Relaxed surfaces of Mg2Mo3O8 (P63mc)

Miller indices refer to the conventional cell with roughly a = 5.8 Å, c = 9.9 Å. A slab's termination, or an adsorbate's site, needn't be the most stable one. Unless it was free, the lattice is the bulk crystal's, which may come from another functional.

A (11-20) slab (12 Mg, 18 Mo and 48 O atoms), relaxed in r2SCAN+U:
78
Lattice="9.9105 0 0 0 9.9839 0 0 0 23.2449" pbc="T T F"
O 7.767 9.377 5.899
O 3.13 0.983 6.097
O 5.001 7.923 6.112
O 0.151 1.784 6.539
Mo 3.96 9.372 6.56
Mo 8.758 0.289 7.137
O 0.625 9.516 7.34
O 7.707 1.916 7.432
Mo 6.896 8.52 7.505
O 5.494 0.049 7.605
Mo 1.801 1.297 7.56
Mg 9.276 3.273 7.626
O 7.773 6.833 7.635
O 2.777 3.105 7.698
O 5.47 5.119 7.672
Mg 4.259 6.629 7.668
Mg 4.634 3.428 7.783
O 0.585 4.788 7.789
O 3.049 8.182 7.825
Mg 9.371 6.085 8.684
Mo 6.862 0.803 8.772
O 7.964 4.275 8.896
O 5.63 7.504 8.885
Mo 1.869 9.216 8.871
O 8.27 9.256 8.88
O 0.702 2.408 8.972
O 3.02 5.748 9.01
O 3.055 0.75 9.078
O 5.643 2.455 9.088
Mo 6.652 5.735 9.099
Mo 1.809 4.221 9.166
O 0.724 7.505 9.23
O 7.881 1.655 10.338
O 7.984 6.682 10.302
Mg 4.207 1.666 10.398
Mo 6.836 3.577 10.395
O 0.395 5.065 10.428
Mg 4.884 8.402 10.416
O 5.748 0.16 10.46
Mg 9.838 1.6 10.52
O 3.035 3.328 10.537
O 5.35 4.949 10.49
Mo 1.904 6.42 10.497
Mg 9.195 8.316 10.5
O 2.931 8.359 10.526
O 0.753 9.826 10.532
O 5.696 2.472 11.719
Mo 6.816 5.76 11.714
O 3.094 0.824 11.848
O 8.002 4.221 11.85
Mo 1.749 4.252 11.787
O 8.015 9.221 11.785
O 0.769 7.572 11.868
O 5.738 7.578 11.94
O 0.721 2.479 12.015
O 3.053 5.717 11.992
Mo 6.811 0.753 12.054
Mo 1.904 9.289 12.13
Mg 4.45 3.875 12.295
O 8.074 1.779 13.073
O 5.618 5.196 13.105
O 2.84 3.187 13.199
Mg 9.262 3.373 13.203
O 0.56 4.877 13.226
Mg 9.702 6.598 13.19
Mg 4.4 6.707 13.199
O 7.832 6.86 13.152
O 3.096 8.225 13.242
Mo 6.858 8.64 13.329
Mo 1.928 1.424 13.381
O 5.701 0.43 13.692
O 0.736 9.644 13.726
Mo 9.005 0.555 14.262
Mo 4.086 9.525 14.279
O 5.276 8.022 14.527
O 0.239 2.04 14.568
O 3.155 1.067 14.844
O 8.172 8.937 14.757
